Relaxed point defects in ZnAlPS (R3m)

Each is one defect in a periodic cell, named by the atoms that it adds and removes. Nearby atoms may have rearranged, and its site needn't be the most stable one. Unless it was free, the lattice is the bulk crystal's, which may come from another functional.

Ge in place of one S atom (Al12GeP12S11Zn12, charge -2), relaxed in r2SCAN:
48
Lattice="-7.6941 2.2211 -6.256 -1.9235 -7.7738 -6.256 -9.6176 1.1105 6.256" pbc="T T T"
P -9.655 -5.576 -10.145
Al -9.598 -3.339 -9.448
S -3.907 -6.681 -7.078
S -9.611 -3.353 -7.137
S -13.414 -3.32 -7.15
S -5.73 -3.31 -7.142
S -7.732 -0.045 -7.079
Zn -19.188 -4.413 -6.252
Zn -15.442 -4.381 -6.266
Zn -11.56 -4.44 -6.287
Zn -7.648 -4.417 -6.314
Zn -9.631 -1.147 -6.257
P -11.56 -4.445 -3.977
P -7.675 -4.434 -4.007
P -15.354 -4.457 -3.903
P -3.84 -4.443 -3.938
P -17.306 -1.078 -3.897
P -13.457 -1.109 -3.935
P -9.627 -1.124 -3.918
P -5.764 -1.108 -3.939
P -11.556 2.216 -3.911
Al -9.61 -5.552 -3.198
Al -5.78 -5.538 -3.184
Al -15.386 -2.223 -3.196
Al -11.545 -2.25 -3.157
Al -7.684 -2.239 -3.187
Al -3.841 -2.22 -3.17
Al -13.49 1.117 -3.156
Al -5.764 1.129 -3.195
Al -13.451 -5.544 -3.123
Al -9.631 1.099 -3.139
Ge -9.63 -5.559 -0.858
S -11.54 -2.192 -0.857
S -7.659 -2.19 -0.897
S -3.851 -2.225 -0.862
S -13.437 1.098 -0.858
S -5.778 1.125 -0.884
S -9.642 1.089 -0.841
Zn -9.606 -3.41 -0.005
Zn -13.435 -3.341 -0.022
Zn -5.796 -3.345 -0.013
Zn -15.373 0.029 -0.021
Zn -11.581 -0.02 0.02
Zn -7.689 -0.028 -0.034
Zn -3.887 0.001 0.007
P -7.703 -0.019 2.275
P -11.533 0.003 2.364
Al -9.601 -1.106 3.132

Ge in place of one S atom (Al12GeP12S11Zn12, charge +2), loosely relaxed in r2SCAN:
48
Lattice="-7.6941 2.2211 -6.256 -1.9235 -7.7738 -6.256 -9.6176 1.1105 6.256" pbc="T T T"
P -9.546 -5.58 -10.181
Al -9.602 -3.342 -9.451
S -7.707 -0.2 -7.184
S -9.559 -3.379 -7.119
S -5.774 -3.357 -7.129
S -13.381 -3.332 -7.071
Zn -11.422 -4.456 -6.264
Zn -7.649 -4.484 -6.238
Zn -9.648 -1.186 -6.247
Zn -5.762 -1.174 -6.243
Zn -7.675 1.805 -6.189
Zn -15.021 -4.609 -6.091
P -17.329 -1.145 -3.987
P -7.682 -4.508 -3.882
P -15.363 -4.441 -3.852
P -3.826 -4.43 -3.898
P -5.772 -1.158 -3.927
P -13.465 -1.115 -3.931
P -9.597 -1.111 -3.928
P -11.491 2.215 -3.877
P -11.468 -4.397 -3.776
Al -9.561 -5.79 -3.461
Al -7.707 -2.261 -3.179
Al -15.393 -2.19 -3.18
Al -3.833 -2.21 -3.156
Al -5.729 1.046 -3.164
Al -13.424 1.092 -3.175
Al -9.562 1.097 -3.17
Al -5.721 -5.562 -3.147
Al -13.424 -5.535 -3.114
Al -11.528 -2.105 -3.109
Ge -10.622 -5.067 -1.25
S -7.739 -2.293 -0.894
S -5.733 1.075 -0.858
S -13.547 1.195 -0.876
S -13.103 -5.407 -0.83
S -3.836 -2.244 -0.848
S -11.66 -1.901 -0.835
S -9.577 1.142 -0.847
Zn -7.693 -0.086 -0.108
Zn -5.804 -3.315 0.011
Zn -13.442 -3.173 0.043
Zn -9.811 -3.121 -0.042
Zn -4.017 -0.152 0.111
Zn -11.585 0.213 0.056
P -7.682 -0.188 2.203
P -11.535 0.047 2.375
Al -9.64 -1.163 3.028

Ge in place of one S atom (Al12GeP12S11Zn12, charge +4), relaxed in r2SCAN:
48
Lattice="-7.6941 2.2211 -6.256 -1.9235 -7.7738 -6.256 -9.6176 1.1105 6.256" pbc="T T T"
P -9.557 -5.511 -10.246
Al -9.718 -3.273 -9.395
S -3.91 -6.619 -7.192
S -13.419 -3.283 -7.17
S -7.695 -0.07 -7.191
S -9.596 -3.338 -7.139
S -5.759 -3.317 -7.14
Zn -11.516 -4.424 -6.333
Zn -7.662 -4.414 -6.301
Zn -9.675 -1.14 -6.315
Zn -14.857 -4.725 -6.198
Zn -8.264 1.897 -6.214
Ge -17.322 -3.324 -5.337
P -15.452 -4.405 -3.957
P -11.583 -4.399 -3.983
P -7.679 -4.426 -3.957
P -3.877 -4.422 -3.98
P -17.316 -1.173 -3.953
P -13.433 -1.086 -3.971
P -9.592 -1.089 -3.994
P -5.775 -1.135 -3.979
P -11.516 2.244 -3.995
Al -9.632 -5.554 -3.671
Al -13.403 -5.609 -3.215
Al -5.771 -5.559 -3.224
Al -11.504 -2.176 -3.232
Al -7.706 -2.207 -3.223
Al -3.863 -2.223 -3.199
Al -13.411 1.129 -3.232
Al -9.683 1.081 -3.185
Al -15.289 -2.159 -3.138
Al -5.775 1.006 -3.14
S -11.566 -2.207 -0.93
S -7.638 -2.197 -0.913
S -3.842 -2.207 -0.912
S -13.468 1.089 -0.929
S -9.6 1.125 -0.908
S -5.772 1.147 -0.883
Zn -11.54 0.005 -0.098
Zn -7.668 0.022 -0.076
Zn -3.908 -0.015 -0.06
Zn -13.47 -3.302 -0.029
Zn -5.735 -3.303 -0.021
Zn -15.371 -0.009 -0.027
Zn -9.604 -2.723 0.06
P -11.57 -0.009 2.234
P -7.682 -0.047 2.274
Al -9.641 -1.016 3.042

Ge in place of one S atom (Al12GeP12S11Zn12, charge +3, atomic moments summing to 0.5 μB), relaxed in r2SCAN:
48
Lattice="-7.6941 2.2211 -6.256 -1.9235 -7.7738 -6.256 -9.6176 1.1105 6.256" pbc="T T T"
P -9.573 -5.575 -10.101
Al -9.619 -3.331 -9.425
S -7.693 -0.137 -7.158
S -9.56 -3.361 -7.105
S -13.404 -3.337 -7.088
S -5.763 -3.34 -7.129
Zn -7.636 -4.462 -6.257
Zn -11.453 -4.445 -6.348
Zn -13.472 -1.114 -6.254
Zn -9.642 -1.175 -6.244
Zn -5.761 -1.156 -6.232
Zn -14.995 -4.651 -6.09
Zn -7.957 1.787 -6.038
P -7.65 -4.465 -3.908
P -15.378 -4.439 -3.865
P -3.832 -4.438 -3.903
P -17.323 -1.154 -3.943
P -13.47 -1.106 -3.943
P -9.592 -1.1 -3.926
P -5.768 -1.149 -3.924
P -11.492 2.211 -3.879
P -11.502 -4.401 -3.824
Al -9.537 -5.71 -3.646
Al -13.462 -5.571 -3.171
Al -5.725 -5.569 -3.16
Al -15.371 -2.2 -3.173
Al -7.7 -2.232 -3.184
Al -3.847 -2.222 -3.159
Al -11.53 -2.095 -3.158
Al -5.733 1.043 -3.162
Al -13.413 1.096 -3.161
Al -9.581 1.091 -3.122
Ge -10.758 -4.995 -1.406
S -13.105 -5.432 -0.873
S -7.713 -2.29 -0.891
S -3.831 -2.251 -0.855
S -11.613 -2.007 -0.862
S -13.513 1.145 -0.869
S -5.739 1.09 -0.856
S -9.593 1.117 -0.812
Zn -7.678 -0.073 -0.09
Zn -9.717 -3.026 0.047
Zn -13.463 -3.182 0.052
Zn -4.093 -0.188 0.124
Zn -11.574 0.142 0.052
P -7.677 -0.161 2.243
P -11.54 0.007 2.364
Al -9.638 -1.15 3.053

Ge in place of one S atom (Al24GeP24S23Zn24, atomic moments summing to 1.1 μB), relaxed in r2SCAN:
96
Lattice="11.5411 6.6633 0 11.5411 -6.6633 0 -3.847 4.4422 -12.5119" pbc="T T T"
Zn 13.448 1.167 -12.503
Zn 3.718 4.519 -12.5
Zn 13.337 7.743 -12.476
Zn 5.758 7.777 -12.51
Zn 9.594 7.758 -12.506
Zn 7.727 11.065 -12.506
P 7.704 -2.224 -10.177
P 1.927 1.119 -10.158
P 5.789 1.101 -10.201
P 9.626 1.113 -10.182
P 13.466 1.128 -10.174
P 0.003 4.447 -10.183
P 7.691 4.439 -10.198
P 11.543 4.45 -10.182
P 15.392 4.446 -10.182
P 3.842 4.482 -10.155
P 5.775 7.782 -10.178
P 9.62 7.774 -10.178
Al 5.764 3.331 -9.457
Al 3.868 0.002 -9.441
Al 7.705 -0.002 -9.428
Al 11.548 0.005 -9.432
Al -1.915 3.332 -9.427
Al 9.617 3.334 -9.439
Al 13.467 3.342 -9.421
Al 17.317 3.336 -9.429
Al 1.931 3.353 -9.425
Al 3.85 6.688 -9.407
Al 7.694 6.655 -9.442
Al 11.537 6.662 -9.417
S 9.622 -3.336 -7.121
S 3.845 0.003 -7.132
S 7.7 -0.005 -7.118
S 11.552 0.001 -7.127
S 15.393 0.01 -7.105
S 1.917 3.334 -7.12
S 5.768 3.326 -7.142
S 9.616 3.324 -7.133
S 13.463 3.333 -7.116
S 17.313 3.334 -7.119
S 7.697 6.643 -7.14
S 11.541 6.661 -7.116
Zn 5.762 -1.104 -6.262
Zn 9.634 -1.111 -6.272
Zn 13.471 -1.112 -6.254
Zn 3.843 2.224 -6.267
Zn 7.686 2.223 -6.261
Zn 11.537 2.218 -6.253
Zn 19.237 2.196 -6.293
Zn 5.772 5.543 -6.26
Zn 9.618 5.54 -6.262
Zn 13.467 5.551 -6.255
Zn 0.003 2.216 -6.249
Zn 15.386 2.224 -6.246
P 19.243 2.172 -3.959
P 11.543 -4.445 -3.921
P 5.766 -1.104 -3.92
P 9.649 -1.1 -3.932
P 13.469 -1.11 -3.927
P 17.312 -1.113 -3.929
P 3.844 2.225 -3.939
P 7.689 2.224 -3.929
P 11.536 2.214 -3.924
P 15.388 2.223 -3.918
P 9.624 5.533 -3.936
P 13.468 5.552 -3.927
Al 7.719 -2.257 -3.308
Al 11.558 -2.231 -3.159
Al 15.391 -2.221 -3.175
Al 1.929 1.109 -3.176
Al 5.767 1.125 -3.167
Al 9.607 1.119 -3.155
Al 13.463 1.108 -3.174
Al 17.307 1.105 -3.178
Al 21.175 1.084 -3.177
Al 7.694 4.442 -3.175
Al 11.549 4.432 -3.174
Al 15.387 4.439 -3.173
S 11.576 -2.234 -0.865
S 15.379 -2.196 -0.87
S 21.202 1.01 -0.88
S 1.916 1.112 -0.872
S 9.587 1.124 -0.856
S 13.449 1.109 -0.87
S 17.306 1.105 -0.869
S 5.697 1.204 -0.869
S 7.69 4.447 -0.871
S 11.541 4.418 -0.869
S 15.341 4.456 -0.868
Ge 7.742 -2.182 -0.762
Zn 9.658 -3.449 -0.058
Zn 13.482 -3.336 0
Zn 3.832 0.016 0
Zn 11.512 -0.007 -0.018
Zn 15.367 0.008 -0.001
Zn 19.24 -0.003 0.001

Ge in place of one S atom (Al24GeP24S23Zn24, charge -1, atomic moments summing to 0.6 μB), relaxed in r2SCAN:
96
Lattice="11.5411 6.6633 0 11.5411 -6.6633 0 -3.847 4.4422 -12.5119" pbc="T T T"
Zn 11.521 4.443 -12.506
Zn 9.602 7.757 -12.504
Zn 7.722 11.071 -12.508
Zn 1.922 1.122 -12.42
P 7.703 -2.232 -10.176
P 5.785 1.09 -10.192
P 9.616 1.1 -10.186
P 13.472 1.124 -10.188
P -0.004 4.44 -10.185
P 3.838 4.449 -10.21
P 7.685 4.436 -10.199
P 11.525 4.436 -10.168
P 15.387 4.441 -10.179
P 5.763 7.777 -10.186
P 9.605 7.758 -10.168
P 1.879 1.085 -10.092
Al 5.758 3.319 -9.465
Al 3.85 0.005 -9.433
Al 7.692 -0.009 -9.424
Al 11.553 0.003 -9.45
Al -1.918 3.318 -9.427
Al 1.924 3.33 -9.435
Al 9.603 3.318 -9.435
Al 13.462 3.339 -9.425
Al 17.314 3.332 -9.429
Al 11.513 6.644 -9.379
Al 3.846 6.655 -9.435
Al 7.678 6.652 -9.434
S 11.571 0.011 -7.151
S 9.621 -3.335 -7.124
S 3.838 0.006 -7.123
S 7.695 -0.003 -7.121
S 15.394 0.004 -7.124
S 1.914 3.338 -7.123
S 5.76 3.332 -7.144
S 9.611 3.323 -7.127
S 13.473 3.334 -7.118
S 17.314 3.334 -7.121
S 11.521 6.648 -7.08
S 7.691 6.654 -7.126
Zn 5.752 -1.101 -6.255
Zn 9.645 -1.094 -6.309
Zn 13.476 -1.114 -6.257
Zn 3.835 2.228 -6.269
Zn 7.678 2.224 -6.262
Zn 11.544 2.221 -6.262
Zn 5.768 5.547 -6.253
Zn 0 2.218 -6.245
Zn 15.396 2.219 -6.244
Zn 19.235 2.211 -6.245
Zn 9.602 5.537 -6.242
Zn 13.469 5.55 -6.244
P 9.696 -1.061 -4.002
P 11.543 -4.437 -3.918
P 5.783 -1.1 -3.934
P 13.482 -1.099 -3.931
P 17.323 -1.089 -3.923
P 3.842 2.237 -3.941
P 7.695 2.227 -3.933
P 11.559 2.239 -3.935
P 15.403 2.233 -3.914
P 19.25 2.249 -3.92
P 9.619 5.548 -3.92
P 13.486 5.557 -3.916
Al 11.561 -2.212 -3.169
Al 15.402 -2.208 -3.177
Al 7.789 -2.141 -3.218
Al 1.928 1.117 -3.174
Al 5.764 1.12 -3.186
Al 9.633 1.13 -3.181
Al 13.477 1.12 -3.173
Al 21.16 1.109 -3.167
Al 7.695 4.443 -3.171
Al 11.557 4.452 -3.173
Al 17.332 1.134 -3.146
Al 15.415 4.45 -3.142
S 11.567 -2.238 -0.873
S 15.376 -2.207 -0.872
S 21.192 1.004 -0.871
S 1.923 1.109 -0.87
S 9.612 1.138 -0.883
S 13.448 1.106 -0.869
S 5.7 1.184 -0.888
S 7.686 4.443 -0.87
S 11.543 4.424 -0.87
Ge 7.672 -2.265 -0.801
S 17.278 1.084 -0.846
S 15.341 4.431 -0.844
Zn 9.592 -3.434 -0.059
Zn 7.592 0.016 -0.083
Zn 13.466 -3.332 -0.009
Zn 17.294 -3.3 -0.005
Zn 3.844 -0.014 -0.008
Zn 11.508 -0.018 -0.028
Zn 19.214 0.008 -0.003
Zn 9.608 3.334 -0.012

Ge in place of one S atom (Al24GeP24S23Zn24, charge +1, atomic moments summing to 1.6 μB), relaxed in r2SCAN:
96
Lattice="11.5411 6.6633 0 11.5411 -6.6633 0 -3.847 4.4422 -12.5119" pbc="T T T"
Zn 5.953 0.997 -12.454
Zn 9.647 1.095 -12.505
Zn 13.446 1.139 -12.506
Zn -0.015 4.448 -12.502
Zn 7.704 4.441 -12.502
Zn 11.515 4.427 -12.501
Zn 15.387 4.428 -12.499
Zn 3.842 4.654 -12.454
Zn 13.273 7.664 -12.456
Zn 5.763 7.798 -12.504
Zn 9.584 7.766 -12.503
Zn 7.721 11.083 -12.507
P 7.697 -2.223 -10.18
P 1.919 1.111 -10.153
P 5.769 1.108 -10.151
P 9.62 1.108 -10.178
P 13.466 1.116 -10.18
P -0.007 4.445 -10.179
P 3.846 4.443 -10.151
P 7.699 4.442 -10.179
P 11.538 4.442 -10.177
P 15.388 4.434 -10.177
P 5.768 7.776 -10.177
P 9.614 7.773 -10.177
Al 3.844 -0.021 -9.423
Al 7.714 -0.013 -9.418
Al 11.546 0.002 -9.432
Al -1.924 3.327 -9.427
Al 1.905 3.341 -9.419
Al 5.787 3.34 -9.42
Al 9.619 3.327 -9.425
Al 13.46 3.332 -9.425
Al 17.316 3.331 -9.428
Al 3.846 6.684 -9.415
Al 7.691 6.662 -9.432
Al 11.521 6.651 -9.413
S 9.616 -3.333 -7.122
S 3.832 0.002 -7.125
S 7.695 -0.001 -7.117
S 11.548 0.005 -7.13
S 15.388 0.004 -7.118
S 1.916 3.336 -7.121
S 5.767 3.332 -7.121
S 9.617 3.329 -7.124
S 13.461 3.332 -7.124
S 17.307 3.33 -7.122
S 7.693 6.653 -7.13
S 11.532 6.661 -7.117
Zn 5.754 -1.106 -6.289
Zn 9.633 -1.108 -6.29
Zn 13.464 -1.107 -6.257
Zn -0.004 2.218 -6.262
Zn 3.838 2.225 -6.262
Zn 7.693 2.225 -6.261
Zn 11.54 2.222 -6.26
Zn 15.378 2.223 -6.259
Zn 19.232 2.208 -6.291
Zn 9.611 5.546 -6.255
Zn 13.452 5.548 -6.256
Zn 5.768 5.554 -6.257
P 11.549 -4.445 -3.932
P 5.74 -1.091 -3.942
P 9.645 -1.095 -3.942
P 13.467 -1.112 -3.928
P 17.311 -1.111 -3.929
P 3.845 2.225 -3.934
P 7.694 2.231 -3.931
P 11.542 2.225 -3.93
P 15.381 2.217 -3.928
P 19.237 2.189 -3.942
P 9.618 5.55 -3.927
P 13.463 5.552 -3.928
Al 7.692 -2.221 -3.37
Al 11.556 -2.235 -3.183
Al 15.39 -2.221 -3.179
Al 1.931 1.106 -3.178
Al 5.774 1.132 -3.184
Al 9.615 1.129 -3.185
Al 13.458 1.106 -3.176
Al 17.295 1.104 -3.184
Al 21.179 1.102 -3.184
Al 7.693 4.449 -3.173
Al 11.542 4.442 -3.177
Al 15.374 4.429 -3.182
S 11.574 -2.221 -0.871
S 15.382 -2.215 -0.873
S 1.925 1.108 -0.873
S 5.747 1.137 -0.872
S 9.638 1.132 -0.873
S 13.461 1.111 -0.869
S 17.3 1.078 -0.872
S 21.171 1.074 -0.871
S 7.686 4.441 -0.867
S 11.533 4.437 -0.871
S 15.351 4.446 -0.872
Ge 7.687 -2.222 -0.765
